Relaxed structures: R-3m Bi(0001) on P-31m InSiTe3(0001)

7 cells of Bi(0001) on 3 of InSiTe3(0001), with [1-540] along [1-100]; the film is strained by +2.5% and +2.5% in the plane and −3.2% along its normal. The learned potential PET-MAD placed the film on the substrate, for up to three pairs of terminations. DFT then relaxed up to 6 Å on each side of the interface, with the rest of the substrate held and the rest of the film rigid, and the same atoms of each slab alone.

The interface (Bi42In24Si24Te72), relaxed in r2SCAN+rVV10:
162
Lattice="0 12.2628 0 -10.6199 -6.1314 0 0 0 51.2" pbc="T T F"
Te -9.421 -4.061 6.561
Te -5.884 -2.082 6.558
Te -9.483 -0.005 6.56
Te -2.403 -0.005 6.56
Te -5.881 2.07 6.561
Te -9.424 4.049 6.558
Te -2.344 4.049 6.558
Te -5.943 6.126 6.56
Te -2.341 8.202 6.561
Si -7.083 -0.005 7.299
Si -3.543 6.126 7.299
Si -0.003 12.258 7.299
In -7.079 -4.085 8.449
In -10.618 -2.044 8.449
In -3.539 2.046 8.449
In -7.078 4.087 8.449
In 0.001 8.177 8.449
In -3.538 10.218 8.449
Si -7.08 0 9.598
Si 0 0 9.598
Si -3.54 6.132 9.598
Te -8.279 -2.077 10.338
Te -4.682 0 10.338
Te -8.279 2.077 10.338
Te -1.199 2.077 10.338
Te -4.739 4.055 10.338
Te -8.222 6.131 10.338
Te -1.142 6.131 10.338
Te -4.739 8.208 10.338
Te -1.199 10.186 10.338
Te -9.421 -4.055 13.749
Te -5.881 -2.077 13.749
Te -9.478 0 13.749
Te -2.398 0 13.749
Te -5.881 2.077 13.749
Te -9.421 4.055 13.749
Te -2.341 4.055 13.749
Te -5.938 6.131 13.749
Te -2.341 8.208 13.749
Si -7.08 0 14.491
Si 0 0 14.491
Si -3.54 6.131 14.491
In -7.08 -4.088 15.647
In -3.54 -2.044 15.647
In -3.54 2.044 15.647
In -7.08 4.088 15.647
In 0 4.088 15.647
In 0 8.175 15.647
Si -7.08 0 16.803
Si 0 0 16.803
Si -3.54 6.131 16.803
Te -8.279 -2.077 17.545
Te -4.682 0 17.545
Te -8.279 2.077 17.545
Te -1.199 2.077 17.545
Te -4.739 4.055 17.545
Te -8.222 6.131 17.545
Te -1.142 6.131 17.545
Te -4.739 8.208 17.545
Te -1.199 10.186 17.545
Te -9.421 -4.055 20.955
Te -5.881 -2.077 20.955
Te -9.478 0 20.955
Te -2.398 0 20.955
Te -5.881 2.077 20.955
Te -9.421 4.055 20.955
Te -2.341 4.055 20.955
Te -5.938 6.131 20.955
Te -2.341 8.208 20.955
Si -7.08 0 21.698
Si 0 0 21.698
Si -3.54 6.131 21.698
In -7.08 -4.088 22.853
In -3.54 -2.044 22.853
In -3.54 2.044 22.853
In -7.08 4.088 22.853
In 0 4.088 22.853
In 0 8.175 22.853
Si -7.08 0 24.009
Si 0 0 24.009
Si -3.54 6.131 24.009
Te -8.279 -2.077 24.751
Te -4.682 0 24.751
Te -8.279 2.077 24.751
Te -1.199 2.077 24.751
Te -4.739 4.055 24.751
Te -8.222 6.131 24.751
Te -1.142 6.131 24.751
Te -4.739 8.208 24.751
Te -1.199 10.186 24.751
Te -9.413 -4.093 28.037
Te -9.441 0.022 28.041
Te -2.377 4.066 28.044
Te -5.856 -2.081 28.056
Te -2.407 -0.017 28.066
Te -5.883 2.074 28.093
Te -9.415 4.062 28.088
Te -5.924 6.109 28.085
Te -2.347 8.223 28.068
Si -7.06 -0.022 28.824
Si -0.019 -0.004 28.823
Si -3.528 6.146 28.833
In 0 4.088 29.835
In -3.561 2.037 29.945
In -10.604 2.069 29.936
In -7.057 8.146 29.919
In -7.075 4.083 29.99
In -3.535 10.211 29.974
Si -7.062 -0.041 31.136
Si -0.036 0.01 31.134
Si -3.51 6.151 31.146
Te -8.289 -2.146 31.784
Te -1.23 2.125 31.805
Te -1.078 6.158 31.806
Te -4.674 -0.023 31.897
Te -8.23 2.04 31.901
Te -4.726 4.094 31.911
Te -8.268 6.117 31.89
Te -4.737 8.203 31.895
Te -1.203 10.188 31.897
Bi -0.493 1.282 35.15
Bi -5.081 2.166 35.069
Bi -9.669 3.109 35.085
Bi -2.084 5.685 35.144
Bi -6.543 6.598 35.077
Bi -3.55 10.09 35.086
Bi -8.095 -1.254 35.159
Bi -7.1 3.96 36.618
Bi -8.572 -3.925 36.671
Bi -5.542 -0.42 36.695
Bi -10.167 0.493 36.675
Bi -2.566 3.035 36.672
Bi -4.069 7.493 36.694
Bi -1.056 10.941 36.711
Bi -6.078 -3.085 39.079
Bi -3.05 0.42 39.08
Bi -7.598 1.299 39.076
Bi -0.013 3.924 39.075
Bi -4.566 4.8 39.075
Bi -9.114 5.675 39.076
Bi -1.528 8.306 39.08
Bi -8.109 -1.325 40.623
Bi -0.523 1.303 40.623
Bi -5.075 2.179 40.623
Bi -9.626 3.055 40.623
Bi -2.04 5.683 40.623
Bi -6.592 6.559 40.623
Bi -3.558 10.062 40.623
Bi -8.627 -3.946 43.127
Bi -5.593 -0.443 43.127
Bi -10.144 0.433 43.127
Bi -2.558 3.061 43.127
Bi -7.11 3.937 43.127
Bi -4.075 7.441 43.127
Bi -1.041 10.944 43.127
Bi -6.094 -3.071 44.674
Bi -3.06 0.433 44.674
Bi -7.611 1.309 44.674
Bi -0.026 3.937 44.674
Bi -4.577 4.812 44.674
Bi -9.129 5.688 44.674
Bi -1.543 8.316 44.674

The strained slab of R-3m Bi(0001) alone (Bi42), relaxed in r2SCAN+rVV10:
42
Lattice="0 12.2628 0 -10.6199 -6.1314 0 0 0 23.04" pbc="T T F"
Bi -8.112 -1.305 6.726
Bi -0.526 1.322 6.726
Bi -5.077 2.198 6.726
Bi -9.629 3.074 6.726
Bi -2.043 5.702 6.726
Bi -6.595 6.578 6.726
Bi -3.56 10.082 6.726
Bi -8.618 -3.931 8.3
Bi -5.583 -0.427 8.3
Bi -10.135 0.449 8.3
Bi -2.549 3.077 8.3
Bi -7.101 3.952 8.3
Bi -4.066 7.456 8.3
Bi -1.032 10.96 8.3
Bi -6.082 -3.078 10.724
Bi -3.048 0.426 10.724
Bi -7.6 1.302 10.724
Bi -0.014 3.93 10.724
Bi -4.565 4.806 10.724
Bi -9.117 5.681 10.724
Bi -1.531 8.309 10.724
Bi -8.108 -1.321 12.27
Bi -0.523 1.306 12.27
Bi -5.074 2.182 12.27
Bi -9.626 3.058 12.27
Bi -2.04 5.686 12.27
Bi -6.591 6.562 12.27
Bi -3.557 10.066 12.27
Bi -8.626 -3.943 14.773
Bi -5.592 -0.439 14.773
Bi -10.144 0.437 14.773
Bi -2.558 3.064 14.773
Bi -7.109 3.94 14.773
Bi -4.075 7.444 14.773
Bi -1.041 10.947 14.773
Bi -6.094 -3.068 16.32
Bi -3.059 0.436 16.32
Bi -7.611 1.312 16.32
Bi -0.025 3.94 16.32
Bi -4.577 4.816 16.32
Bi -9.128 5.692 16.32
Bi -1.542 8.319 16.32
